Relaxed structures from a DFT study of a free-standing (-101) film of 5 cation layers cut from monoclinic (P21/c) HfO2; bare

They can include metastable forms, forms that only their symmetry keeps from distorting, and reference structures, such as a clean host or a free molecule. Many lattices were held, and may come from another functional. Learned potentials proposed many of the starting structures, and made any amorphous part.

A film (10 Hf and 20 O atoms), relaxed in r2SCAN+rVV10:
30
Lattice="5.1829 0 0 0 6.6928 0 0 0 23.8" pbc="T T F"
O 2.421 4.595 6.98
O 1.365 0.881 7.866
Hf 2.406 2.827 7.951
O 3.799 1.238 8.111
Hf 2.658 6.084 8.309
O 0.675 3.087 8.917
O 3.232 3.995 9.286
Hf 0.137 1.092 9.557
O 1.203 5.832 9.756
O 3.918 6.249 10.057
Hf 4.967 4.317 10.28
O 1.856 1.321 10.86
O 4.479 2.338 10.985
O 1.355 4.102 11.723
Hf 2.374 6.097 11.662
Hf 2.809 2.561 12.138
O 3.829 4.557 12.077
O 0.704 6.321 12.815
O 3.327 0.644 12.94
Hf 0.217 4.342 13.52
O 1.265 2.41 13.743
O 3.981 2.826 14.044
Hf 5.047 0.874 14.243
O 1.952 4.664 14.513
O 4.508 5.571 14.883
Hf 2.525 2.574 15.491
O 1.384 0.728 15.69
Hf 2.777 5.832 15.849
O 3.818 1.085 15.934
O 2.761 4.064 16.82
